Relaxed point defects in AgMoPO6 (P21/c)

Each is one defect in a periodic cell, named by the atoms that it adds and removes. Nearby atoms may have rearranged, and its site needn't be the most stable one. Unless it was free, the lattice is the bulk crystal's, which may come from another functional.

Ru in place of one P atom (Ag16Mo16O96P15Ru, charge -3), loosely relaxed in r2SCAN:
144
Lattice="-12.6912 0 0.0551 -5.7528 0 12.1111 -6.3456 11.9238 0.0275" pbc="T T T"
O -8.041 4.008 0.042
O -4.592 8.037 0.112
O -10.924 8.061 0.17
O -14.085 8.764 0.418
O -10.78 5.387 0.543
O -7.699 8.819 0.507
O -4.326 5.333 0.591
O -11.152 0.81 0.787
O -4.84 0.803 0.752
P -7.872 7.335 0.839
P -14.22 7.299 0.858
O -16.127 10.603 0.964
O -12.238 10.477 1.111
O -9.784 10.644 1.053
O -18.575 10.528 1.263
Ag -6.738 2.563 1.359
Mo -14.204 10.65 1.395
Mo -7.856 10.71 1.446
O -12.937 6.816 1.545
O -6.588 6.771 1.479
P -17.331 11.395 1.527
P -11.056 11.4 1.502
Mo -10.995 7.188 1.642
Mo -4.666 7.188 1.608
O -7.757 0.393 1.712
O -1.413 0.466 1.713
Ag -12.919 2.655 1.67
Ag -9.548 3.476 1.753
Ag -3.039 3.685 1.892
O -15.354 7.162 1.891
O -9.001 7.155 1.874
O -17.54 8.403 2.871
O -11.172 8.397 2.864
O -14.276 9.898 2.947
O -7.959 9.974 3.001
O -17.103 11.585 3.006
O -11.032 11.579 3.001
O -7.667 4.123 3.136
O -10.857 5.654 3.092
O -4.588 5.704 3.085
O -14.023 4.523 3.205
O -10.876 2.358 3.274
O -4.244 2.355 3.266
O -12.829 0.709 4.275
O -6.499 1.178 4.279
Mo -4.504 1.134 4.445
O -7.674 6.512 4.434
O -2.615 0.521 4.535
Mo -10.879 1.092 4.47
O -8.922 0.891 4.613
P -17.219 5.532 4.648
P -10.857 5.498 4.603
Ag -9.1 8.564 4.599
Ag -12.527 9.098 4.59
Mo -7.67 4.822 4.719
Ag -18.831 8.846 4.743
Ag -15.377 8.46 4.763
O -14.137 2.676 4.969
O -12.002 4.561 5.017
O -9.606 4.699 5.045
O -5.728 4.655 5.027
Mo -13.967 4.758 4.954
P -14.024 1.188 5.127
O -15.973 4.77 5.063
O -13.757 6.538 5.133
P -7.64 1.411 5.29
O -10.887 6.858 5.29
O -17.255 6.889 5.354
O -17.346 11.158 5.507
O -11.193 11.22 5.512
O -7.768 2.897 5.596
O -4.515 2.001 5.936
O -11.048 1.95 5.958
O -14.095 10.044 6.09
O -20.276 9.977 6.166
O -7.356 0.716 6.604
O -13.809 0.797 6.588
O -10.438 9.147 6.611
O -16.972 9.09 6.749
O -14.121 4.368 6.89
O -7.666 5.082 6.875
P -17.148 10.594 6.904
P -10.809 10.618 6.853
O -12.727 8.128 7.124
Ru -13.45 6.25 7.247
O -19.206 7.344 7.185
O -15.348 6.956 7.317
O -9.028 7.095 7.343
Ag -5.878 3.174 7.435
Mo -11.137 7.331 7.495
O -9.588 11.32 7.472
Ag -12.454 2.638 7.61
Ag -9.803 3.811 7.633
O -11.494 5.513 7.55
P -7.672 6.451 7.601
Mo -17.106 7.046 7.588
Mo -14.005 10.82 7.638
O -15.943 11.275 7.58
Mo -20.347 10.836 7.666
O -17.434 5.367 7.821
O -11.993 10.745 7.825
O -18.362 10.898 7.81
Ag -15.711 3.347 7.908
O -20.584 9.605 8.83
O -14.268 9.586 8.798
O -7.477 0.303 9.137
O -13.821 0.359 9.134
O -16.758 1.969 9.248
O -10.407 2.048 9.214
O -13.627 6.113 9.223
O -20.192 6.205 9.169
O -17.23 7.783 9.185
O -10.947 7.849 9.154
O -7.139 3.493 9.324
O -13.391 3.411 9.48
Ag -15.043 7.966 10.12
Ag -21.549 8.166 10.338
O -9.312 4.743 10.375
O -15.68 4.776 10.352
O -16.906 11.504 10.387
Mo -13.628 4.754 10.515
O -23.285 11.463 10.458
P -13.684 0.495 10.638
P -7.344 0.488 10.63
Mo -19.996 4.7 10.581
Ag -11.992 9.335 10.579
Mo -10.491 1.242 10.74
O -18.088 5.129 10.708
Ag -18.063 9.394 10.671
Mo -16.86 1.198 10.794
O -11.691 5.154 10.794
O -12.461 1.372 10.988
O -6.122 1.376 10.957
O -14.913 1.257 11.179
O -8.563 1.276 11.153
O -19.871 11.063 11.345
P -16.802 4.608 11.378
P -10.435 4.586 11.423
O -13.538 11.08 11.387
O -20.283 6.505 11.72
O -13.96 6.625 11.667
O -16.97 3.135 11.785
O -10.586 3.105 11.794
O -20.039 3.82 12.076

Ru in place of one P atom (Ag16Mo16O96P15Ru, charge -1), loosely relaxed in r2SCAN:
144
Lattice="-12.6912 0 0.0551 -5.7528 0 12.1111 -6.3456 11.9238 0.0275" pbc="T T T"
O -10.987 8.016 0.133
O -4.734 8.031 0.117
O -14.142 8.784 0.457
O -7.828 8.794 0.515
O -10.872 5.321 0.593
O -4.456 5.348 0.565
O -11.237 0.828 0.794
O -4.861 0.821 0.801
P -14.292 7.305 0.828
P -7.954 7.316 0.896
O -16.207 10.642 1.03
O -9.862 10.612 1.079
O -18.654 10.532 1.246
O -12.316 10.528 1.198
Mo -14.283 10.72 1.43
O -13.019 6.758 1.485
Mo -7.93 10.71 1.451
Ag -12.858 2.55 1.592
Ag -6.523 2.579 1.554
O -6.676 6.815 1.581
Mo -11.092 7.157 1.633
Mo -4.743 7.186 1.612
P -17.431 11.422 1.554
P -11.099 11.408 1.553
O -1.52 0.462 1.705
Ag -9.467 3.477 1.716
Ag -3.171 3.511 1.735
O -7.846 0.458 1.752
O -15.428 7.121 1.848
O -9.106 7.125 1.896
O -11.309 8.393 2.806
O -17.495 8.418 2.874
O -14.383 9.968 2.988
O -7.962 9.993 3.031
O -17.287 11.627 3.047
O -13.861 3.998 3.089
O -10.981 5.696 3.112
O -4.714 5.677 3.054
O -11.017 11.585 3.059
O -10.697 2.441 3.242
O -7.538 3.993 3.151
O -4.356 2.37 3.26
O -12.832 1.08 4.268
O -6.49 1.099 4.339
O -14.045 6.406 4.417
O -7.656 6.419 4.387
Ag -15.341 8.448 4.416
Ag -12.315 9.426 4.429
Ag -18.784 9.473 4.393
Mo -10.848 1.238 4.473
Mo -4.498 1.168 4.484
O -2.568 0.743 4.551
O -8.92 0.838 4.597
P -17.2 5.452 4.594
P -10.844 5.48 4.607
Mo -13.986 4.719 4.676
Mo -7.637 4.748 4.712
O -15.973 4.545 4.786
Ag -8.911 8.435 4.794
O -9.605 4.604 4.894
O -5.702 4.649 5.108
O -12.052 4.654 5.093
P -13.987 1.3 5.262
P -7.657 1.337 5.309
O -17.024 6.77 5.331
O -10.724 6.806 5.351
O -14.134 2.786 5.549
O -11.016 11.31 5.622
O -17.4 11.402 5.581
O -7.772 2.819 5.661
O -10.94 2.139 5.941
O -4.545 2.066 5.962
O -13.642 9.878 6.174
O -20.201 9.864 6.288
O -17.394 9.146 6.421
O -13.699 0.629 6.592
O -7.42 0.611 6.623
O -10.651 9.1 6.584
O -14.202 4.891 6.737
O -7.724 5.065 6.84
P -17.206 10.606 6.848
O -15.289 7.963 6.856
P -10.765 10.581 6.931
O -18.928 7.045 7.217
O -12.661 7.181 7.244
O -8.728 7.351 7.206
Mo -10.912 7.144 7.515
Mo -17.013 7.335 7.467
O -15.843 10.869 7.494
Ag -15.851 3.324 7.601
Ag -9.485 3.445 7.614
P -7.591 6.409 7.569
Ru -14.48 6.465 7.588
Ag -6.08 2.441 7.734
Mo -13.891 10.677 7.676
O -22.183 11.092 7.686
Ag -12.445 2.478 7.761
O -10.646 5.475 7.821
O -16.455 5.653 7.833
Mo -20.255 10.755 7.763
O -11.907 10.865 7.924
O -18.263 10.97 7.899
O -13.972 9.435 8.871
O -17.096 8.151 8.993
O -20.254 9.538 8.982
O -7.574 0.225 9.134
O -20.227 6.187 9.136
O -10.789 7.934 9.093
O -13.846 0.364 9.168
O -16.83 1.934 9.201
O -10.476 1.942 9.19
O -7.236 3.48 9.345
O -13.552 3.618 9.337
O -13.987 6.332 9.335
Ag -21.54 8.151 10.296
O -15.764 4.736 10.42
O -9.388 4.78 10.373
Ag -15.215 8.506 10.534
O -23.273 11.456 10.493
O -16.992 11.466 10.47
P -7.414 0.445 10.627
Mo -20.094 4.707 10.596
Mo -13.745 4.795 10.584
Ag -18.317 9.369 10.639
Ag -11.864 9.36 10.608
P -13.743 0.545 10.673
O -18.175 5.145 10.72
O -11.799 5.163 10.739
Mo -16.904 1.202 10.775
Mo -10.555 1.212 10.76
O -6.184 1.327 10.907
O -12.517 1.42 11.006
O -8.624 1.259 11.138
O -14.974 1.336 11.167
P -16.912 4.584 11.407
P -10.532 4.612 11.388
O -13.623 11.045 11.398
O -19.966 11.131 11.42
O -10.667 3.125 11.749
O -20.358 6.553 11.657
O -13.996 6.558 11.736
O -17.11 3.104 11.762
O -20.159 3.85 12.094
O -13.827 3.896 12.088

Ru in place of one P atom (Ag16Mo16O96P15Ru, charge +1, atomic moments summing to 1.8 μB), loosely relaxed in r2SCAN:
144
Lattice="-12.6912 0 0.0551 -5.7528 0 12.1111 -6.3456 11.9238 0.0275" pbc="T T T"
O -10.982 8.043 0.142
O -4.65 8.011 0.14
O -7.812 8.753 0.41
O -14.146 8.769 0.481
O -10.832 5.342 0.574
O -4.473 5.324 0.585
O -11.212 0.818 0.78
O -4.845 0.819 0.771
P -14.271 7.287 0.849
P -7.928 7.293 0.87
O -16.208 10.614 1.046
O -9.862 10.598 1.016
O -18.657 10.522 1.211
O -12.313 10.534 1.192
Mo -14.284 10.711 1.439
Mo -7.929 10.695 1.414
Ag -12.921 2.494 1.534
O -12.989 6.757 1.504
P -17.432 11.412 1.542
P -11.086 11.406 1.527
Ag -6.52 2.488 1.604
O -6.647 6.831 1.576
Mo -11.071 7.175 1.634
Mo -4.708 7.161 1.641
O -1.526 0.436 1.713
O -7.866 0.453 1.736
Ag -3.215 3.47 1.692
Ag -9.536 3.572 1.775
O -15.401 7.08 1.87
O -9.079 7.145 1.876
O -11.269 8.394 2.826
O -17.483 8.394 2.897
O -13.938 4.047 3.033
O -7.992 9.943 2.974
O -14.36 9.977 3.006
O -17.329 11.611 3.041
O -10.967 11.599 3.025
O -7.546 4.013 3.117
O -4.623 5.644 3.094
O -10.944 5.667 3.082
O -10.744 2.43 3.252
O -4.348 2.394 3.278
O -12.854 1.084 4.273
O -6.503 1.112 4.281
Ag -18.734 9.596 4.338
O -14.064 6.39 4.438
O -7.7 6.395 4.413
Ag -12.4 9.429 4.398
Mo -10.863 1.22 4.468
Mo -4.508 1.169 4.475
Ag -15.339 8.428 4.465
O -2.583 0.742 4.574
O -8.937 0.818 4.593
Mo -13.984 4.694 4.628
P -17.192 5.464 4.649
P -10.827 5.454 4.581
Ag -8.921 8.442 4.632
Mo -7.639 4.719 4.697
O -9.618 4.546 4.888
O -15.958 4.582 4.968
O -12.07 4.646 5.048
O -5.712 4.657 5.125
P -14 1.309 5.271
P -7.658 1.327 5.272
O -10.691 6.772 5.326
O -17.079 6.805 5.359
O -14.151 2.807 5.546
O -7.782 2.808 5.631
O -17.438 11.349 5.575
O -11.092 11.294 5.574
O -10.956 2.098 5.95
O -4.561 2.047 5.967
O -20.152 9.856 6.246
O -13.757 9.868 6.165
O -17.234 9.148 6.491
O -10.597 9.085 6.503
O -7.378 0.601 6.578
O -13.706 0.651 6.606
O -14.03 4.922 6.848
O -7.791 5.03 6.866
O -15.24 7.846 6.93
P -10.768 10.559 6.859
P -17.178 10.657 6.891
O -12.641 7.288 7.089
O -18.986 6.99 7.205
O -8.764 7.336 7.192
Ag -15.848 3.358 7.53
Mo -10.811 7.17 7.481
Mo -17.168 7.41 7.468
O -15.85 11.029 7.521
O -9.501 11.116 7.532
Ag -9.526 3.398 7.551
P -7.66 6.358 7.594
Ru -14.259 6.494 7.603
Mo -20.279 10.736 7.725
Mo -13.881 10.701 7.667
Ag -12.461 2.395 7.825
Ag -6.105 2.371 7.77
O -10.694 5.503 7.818
O -16.29 5.899 7.891
O -11.909 10.759 7.879
O -18.279 10.93 7.913
O -20.356 9.507 8.925
O -14.097 9.48 8.862
O -17.26 8.18 8.999
O -13.848 0.317 9.148
O -7.47 0.276 9.108
O -10.792 7.927 9.05
O -10.486 1.938 9.172
O -16.825 1.982 9.2
O -20.273 6.217 9.152
O -13.886 6.45 9.298
O -7.221 3.509 9.352
O -13.533 3.64 9.362
O -15.702 4.753 10.425
O -9.386 4.788 10.389
Ag -21.577 8.28 10.432
O -16.934 11.448 10.45
O -23.294 11.475 10.445
P -7.381 0.481 10.61
Mo -20.093 4.715 10.617
P -13.735 0.497 10.651
Mo -10.541 1.201 10.739
Mo -13.739 4.703 10.704
O -18.145 5.147 10.697
Ag -15.37 9.087 10.704
Ag -18.331 9.38 10.698
Ag -11.778 9.38 10.71
Mo -16.881 1.215 10.76
O -11.813 5.149 10.759
O -12.504 1.367 10.974
O -6.163 1.355 10.955
O -14.961 1.301 11.14
O -8.609 1.281 11.094
P -16.893 4.601 11.397
P -10.531 4.598 11.397
O -19.969 11.087 11.405
O -13.633 11.06 11.365
O -10.669 3.109 11.733
O -20.328 6.543 11.67
O -17.049 3.12 11.754
O -13.966 6.434 11.768
O -13.769 3.712 12.101
O -20.133 3.841 12.102

Ru in place of one P atom (Ag16Mo16O96P15Ru, charge -2, atomic moments summing to 1 μB), loosely relaxed in r2SCAN:
144
Lattice="-12.6912 0 0.0551 -5.7528 0 12.1111 -6.3456 11.9238 0.0275" pbc="T T T"
O -8.005 3.978 0.035
O -4.581 8.044 0.127
O -10.905 8.056 0.161
O -14.103 8.761 0.419
O -7.7 8.802 0.507
O -10.782 5.37 0.561
O -4.32 5.351 0.579
O -4.83 0.799 0.74
O -11.155 0.803 0.768
P -7.864 7.319 0.838
P -14.22 7.298 0.869
O -16.13 10.599 0.971
O -12.243 10.478 1.1
O -9.786 10.632 1.055
O -18.578 10.521 1.252
Ag -6.697 2.549 1.404
Mo -14.211 10.661 1.396
Mo -7.86 10.699 1.448
Ag -12.885 2.543 1.55
O -6.583 6.749 1.467
O -12.929 6.825 1.546
P -17.341 11.394 1.523
P -11.057 11.392 1.495
Mo -10.982 7.185 1.638
Mo -4.66 7.181 1.618
O -7.771 0.403 1.72
O -1.419 0.455 1.717
Ag -9.544 3.485 1.77
Ag -3.074 3.575 1.789
O -8.994 7.127 1.865
O -15.349 7.158 1.913
O -17.553 8.384 2.885
O -11.146 8.393 2.864
O -14.264 9.896 2.944
O -7.958 9.968 3.003
O -17.124 11.59 3.002
O -11.051 11.574 2.997
O -7.694 4.102 3.142
O -14.079 4.485 3.121
O -10.844 5.658 3.091
O -4.607 5.686 3.084
O -4.261 2.346 3.244
O -10.857 2.354 3.277
O -12.834 0.732 4.264
O -6.5 1.177 4.289
Mo -4.512 1.141 4.443
O -7.704 6.495 4.45
O -2.614 0.541 4.53
Mo -10.875 1.092 4.472
Ag -12.453 9.312 4.496
O -8.922 0.874 4.627
P -17.227 5.503 4.642
P -10.866 5.489 4.6
Ag -9.105 8.565 4.592
Mo -7.687 4.806 4.719
Mo -14.001 4.706 4.848
Ag -15.336 8.423 4.765
Ag -18.819 8.825 4.778
O -14.129 2.683 5.022
O -12.037 4.562 4.978
O -15.992 4.696 5.025
O -5.747 4.651 5.04
P -14.02 1.179 5.132
O -9.63 4.669 5.055
O -13.819 6.452 5.137
P -7.643 1.395 5.305
O -10.885 6.839 5.302
O -17.213 6.853 5.363
O -17.35 11.163 5.518
O -11.183 11.241 5.515
O -7.774 2.882 5.619
O -4.5 2.026 5.922
O -11.056 1.954 5.958
O -14.079 10.023 6.076
O -20.271 9.969 6.177
O -7.347 0.692 6.609
O -13.797 0.785 6.588
O -10.418 9.16 6.583
O -16.994 9.072 6.735
O -14.07 4.477 6.864
O -7.691 5.084 6.89
P -17.154 10.577 6.905
P -10.796 10.623 6.853
O -12.673 8.07 7.028
O -19.194 7.328 7.159
Ru -13.451 6.293 7.343
O -9.014 7.117 7.34
Ag -5.908 3.129 7.447
O -15.332 6.992 7.36
Mo -11.052 7.337 7.506
O -9.584 11.33 7.479
Ag -12.476 2.656 7.606
Ag -9.774 3.772 7.631
O -11.465 5.544 7.601
P -7.656 6.455 7.607
Mo -17.098 7.048 7.599
Mo -14.005 10.782 7.634
O -15.936 11.229 7.589
Mo -20.34 10.832 7.672
Ag -15.727 3.421 7.849
O -17.407 5.359 7.821
O -11.988 10.718 7.814
O -18.358 10.884 7.823
O -14.229 9.519 8.769
O -20.598 9.601 8.834
O -7.488 0.257 9.13
O -13.808 0.361 9.134
O -10.924 7.897 9.145
O -16.729 1.991 9.22
O -10.424 2.072 9.213
O -20.178 6.241 9.174
O -13.605 6.169 9.228
O -17.251 7.774 9.192
O -7.146 3.522 9.314
O -13.449 3.453 9.46
Ag -15.12 8.074 10.225
O -15.677 4.805 10.367
O -9.317 4.762 10.364
Ag -21.521 8.251 10.402
O -23.243 11.47 10.412
O -16.909 11.512 10.361
Mo -13.644 4.765 10.547
P -13.674 0.506 10.638
P -7.339 0.471 10.616
Mo -20.004 4.714 10.586
Ag -11.892 9.374 10.648
Mo -10.488 1.243 10.731
O -18.091 5.142 10.718
Ag -18.098 9.409 10.688
Mo -16.842 1.205 10.757
O -11.702 5.153 10.794
O -6.111 1.364 10.909
O -12.457 1.388 10.99
O -8.556 1.273 11.13
O -14.907 1.271 11.17
P -16.809 4.614 11.382
P -10.435 4.597 11.417
O -19.871 11.073 11.35
O -13.53 11.074 11.392
O -20.292 6.497 11.737
O -13.962 6.614 11.658
O -16.963 3.133 11.759
O -10.571 3.12 11.797
O -20.042 3.812 12.066

Ru in place of one P atom (Ag16Mo16O96P15Ru, atomic moments summing to 0.9 μB), loosely relaxed in r2SCAN:
144
Lattice="-12.6912 0 0.0551 -5.7528 0 12.1111 -6.3456 11.9238 0.0275" pbc="T T T"
O -10.984 8.01 0.136
O -4.694 8.022 0.131
O -7.846 8.764 0.433
O -14.158 8.768 0.473
O -10.859 5.318 0.587
O -4.474 5.34 0.579
O -11.236 0.817 0.778
O -4.87 0.811 0.778
P -14.29 7.285 0.835
P -7.951 7.304 0.9
O -16.22 10.618 1.034
O -9.875 10.599 1.035
O -18.67 10.521 1.228
O -12.327 10.522 1.198
Mo -14.297 10.702 1.446
Mo -7.943 10.699 1.426
O -13.013 6.743 1.486
P -17.443 11.411 1.543
P -11.104 11.4 1.536
Ag -12.895 2.526 1.571
Ag -6.515 2.512 1.597
O -6.667 6.856 1.602
Mo -11.094 7.158 1.639
Mo -4.724 7.184 1.638
O -1.54 0.442 1.709
Ag -9.518 3.512 1.743
Ag -3.167 3.514 1.732
O -7.874 0.442 1.754
O -15.421 7.082 1.856
O -9.101 7.151 1.905
O -11.319 8.39 2.81
O -17.473 8.425 2.889
O -14.385 9.958 3.003
O -7.994 9.954 2.99
O -17.315 11.617 3.038
O -10.994 11.593 3.035
O -13.872 4.02 3.082
O -7.551 3.993 3.118
O -10.959 5.675 3.09
O -4.699 5.675 3.074
O -10.734 2.431 3.252
O -4.349 2.386 3.258
O -12.843 1.063 4.272
O -6.496 1.117 4.303
O -14.031 6.422 4.409
O -7.666 6.396 4.389
Ag -12.382 9.368 4.441
Ag -18.739 9.539 4.373
Mo -10.861 1.22 4.471
Mo -4.499 1.174 4.472
Ag -15.34 8.432 4.524
O -2.576 0.737 4.553
O -8.931 0.831 4.589
P -17.213 5.47 4.623
P -10.825 5.473 4.591
Mo -13.984 4.736 4.666
Mo -7.635 4.723 4.692
Ag -8.879 8.439 4.681
O -15.968 4.592 4.853
O -9.607 4.567 4.883
O -5.711 4.632 5.109
O -12.052 4.676 5.086
P -13.997 1.302 5.261
P -7.657 1.331 5.285
O -10.666 6.799 5.316
O -17.1 6.794 5.354
O -14.143 2.791 5.537
O -7.782 2.812 5.648
O -11.062 11.31 5.586
O -17.402 11.359 5.582
O -10.957 2.107 5.947
O -4.541 2.063 5.958
O -13.724 9.861 6.166
O -20.154 9.853 6.259
O -17.279 9.141 6.492
O -10.609 9.099 6.523
O -13.71 0.637 6.597
O -7.395 0.599 6.591
O -14.15 4.9 6.76
O -7.765 5.052 6.844
O -15.286 7.805 6.921
P -17.178 10.635 6.888
P -10.762 10.573 6.876
O -12.62 7.222 7.111
O -18.983 7.028 7.214
O -8.754 7.354 7.183
Mo -10.851 7.168 7.488
Mo -17.147 7.385 7.509
O -15.84 10.961 7.531
Ag -15.793 3.326 7.57
Ag -9.536 3.43 7.556
P -7.655 6.383 7.577
O -9.492 11.109 7.563
Ag -6.088 2.418 7.736
Ru -14.296 6.446 7.661
Mo -20.266 10.741 7.736
Mo -13.88 10.684 7.67
Ag -12.47 2.426 7.8
O -10.637 5.502 7.829
O -16.374 5.835 7.917
O -11.906 10.803 7.885
O -18.269 10.958 7.91
O -20.316 9.518 8.945
O -14.027 9.451 8.865
O -17.216 8.179 9.044
O -7.519 0.25 9.116
O -20.278 6.202 9.138
O -10.804 7.939 9.065
O -13.845 0.333 9.154
O -10.501 1.946 9.182
O -16.827 1.955 9.188
O -7.229 3.497 9.344
O -13.553 3.668 9.341
O -13.895 6.481 9.359
O -15.722 4.766 10.431
O -9.395 4.777 10.385
Ag -21.584 8.26 10.394
O -23.298 11.458 10.454
O -16.968 11.459 10.453
P -7.404 0.466 10.612
Mo -20.105 4.713 10.601
Ag -15.312 8.883 10.645
P -13.743 0.509 10.659
Mo -10.558 1.207 10.749
Mo -13.747 4.742 10.679
O -18.16 5.146 10.698
Ag -11.847 9.35 10.653
Ag -18.322 9.383 10.703
Mo -16.901 1.2 10.755
O -11.815 5.147 10.758
O -6.179 1.343 10.927
O -12.522 1.391 10.989
O -14.977 1.303 11.145
O -8.623 1.273 11.106
P -16.908 4.595 11.398
P -10.535 4.601 11.403
O -19.971 11.099 11.412
O -13.641 11.053 11.377
O -17.068 3.11 11.736
O -20.351 6.547 11.654
O -10.673 3.114 11.75
O -13.983 6.446 11.8
O -13.789 3.749 12.085
O -20.145 3.846 12.092

Ru in place of one P atom (Ag16Mo16O96P15Ru, charge +2, atomic moments summing to 0.9 μB), loosely relaxed in r2SCAN:
144
Lattice="-12.6912 0 0.0551 -5.7528 0 12.1111 -6.3456 11.9238 0.0275" pbc="T T T"
O -4.578 8.04 0.143
O -10.896 8.055 0.197
O -7.787 8.749 0.408
O -14.105 8.769 0.415
O -4.38 5.337 0.584
O -10.762 5.36 0.615
O -4.837 0.834 0.737
O -11.169 0.801 0.763
P -14.2 7.296 0.84
P -7.863 7.301 0.897
O -16.161 10.608 1.029
O -9.818 10.644 1.018
O -12.264 10.518 1.134
O -18.614 10.504 1.187
Mo -14.232 10.702 1.412
Mo -7.893 10.717 1.373
Ag -12.828 2.501 1.546
P -17.401 11.394 1.526
P -11.062 11.421 1.493
Ag -6.48 2.502 1.637
O -6.572 6.822 1.558
O -12.918 6.861 1.579
Mo -4.623 7.177 1.635
O -7.804 0.439 1.723
O -1.454 0.456 1.669
Ag -3.185 3.389 1.653
Mo -11.007 7.201 1.698
Ag -9.564 3.621 1.859
O -15.335 7.116 1.861
O -9 7.119 1.911
O -17.434 8.393 2.909
O -11.104 8.426 2.906
O -7.944 9.971 2.939
O -13.955 4.094 2.995
O -14.292 9.942 2.969
O -17.302 11.594 3.028
O -11.004 11.623 2.995
O -7.644 4.03 3.122
O -10.906 5.689 3.15
O -4.532 5.662 3.087
O -10.815 2.403 3.285
O -4.412 2.42 3.253
O -12.894 1.017 4.267
O -6.543 1.117 4.262
Ag -12.462 9.546 4.344
Ag -18.746 9.58 4.335
Mo -4.54 1.181 4.445
Mo -10.906 1.171 4.484
O -14.112 6.392 4.467
O -7.762 6.403 4.457
Ag -8.972 8.475 4.46
O -8.975 0.803 4.609
O -2.627 0.764 4.554
Mo -14.006 4.692 4.601
P -17.186 5.435 4.635
Ag -15.417 8.489 4.571
Mo -7.666 4.725 4.714
P -10.831 5.465 4.65
O -15.963 4.549 5
O -9.643 4.551 4.994
O -5.728 4.621 5.023
O -12.103 4.677 5.081
P -14.029 1.292 5.263
P -7.688 1.321 5.262
O -17.111 6.761 5.394
O -10.698 6.786 5.402
O -14.135 2.805 5.519
O -11.195 11.257 5.507
O -7.814 2.804 5.623
O -17.501 11.267 5.59
O -11.033 2.041 5.966
O -4.589 2.027 5.952
O -20.329 9.863 6.187
O -14.076 9.891 6.153
O -10.561 9.123 6.514
O -13.758 0.641 6.602
O -7.399 0.608 6.576
O -17.056 9.072 6.565
O -12.717 7.781 6.837
P -10.853 10.624 6.842
O -14.067 4.926 6.916
O -7.65 5.025 6.883
P -17.226 10.556 6.902
O -19.16 7.267 7.149
O -15.255 7.319 7.206
Ag -15.849 3.476 7.55
O -8.929 7.048 7.483
Mo -17.222 7.159 7.493
Mo -10.774 7.373 7.488
O -9.619 11.252 7.474
Ru -13.702 6.496 7.589
O -15.976 11.138 7.593
Ag -12.347 2.633 7.734
P -7.556 6.321 7.658
Mo -20.376 10.739 7.672
Mo -14.056 10.72 7.663
Ag -5.997 2.226 7.843
Ag -8.97 2.981 7.753
O -17.135 5.487 7.827
O -11.658 5.856 7.82
O -12.03 10.713 7.812
O -18.393 10.729 7.89
O -20.678 9.531 8.854
O -14.193 9.493 8.86
O -10.942 8.171 9.003
O -13.866 0.294 9.123
O -7.492 0.31 9.095
O -17.158 7.899 9.08
O -16.73 2.019 9.215
O -10.391 1.973 9.155
O -20.004 6.158 9.181
O -13.774 6.614 9.314
O -7.178 3.476 9.376
O -13.443 3.665 9.371
O -9.308 4.818 10.367
Ag -15.272 8.062 10.416
O -23.193 11.478 10.411
O -16.88 11.467 10.411
O -15.595 4.823 10.455
P -13.694 0.487 10.612
P -7.344 0.5 10.601
Ag -12.031 9.41 10.563
Mo -10.496 1.208 10.72
Mo -19.991 4.693 10.653
O -18.049 5.087 10.731
Ag -21.724 9.003 10.737
Ag -18.106 9.403 10.709
Mo -16.811 1.212 10.76
Mo -13.627 4.686 10.75
O -11.741 5.208 10.783
O -12.454 1.357 10.899
O -6.098 1.36 10.9
O -8.559 1.294 11.121
O -14.893 1.295 11.156
O -13.564 11.08 11.347
P -16.783 4.603 11.436
P -10.438 4.626 11.39
O -19.914 11.071 11.368
O -10.621 3.139 11.702
O -20.192 6.474 11.713
O -16.884 3.119 11.79
O -13.931 6.447 11.776
O -13.653 3.675 12.114
O -20.065 3.793 12.124
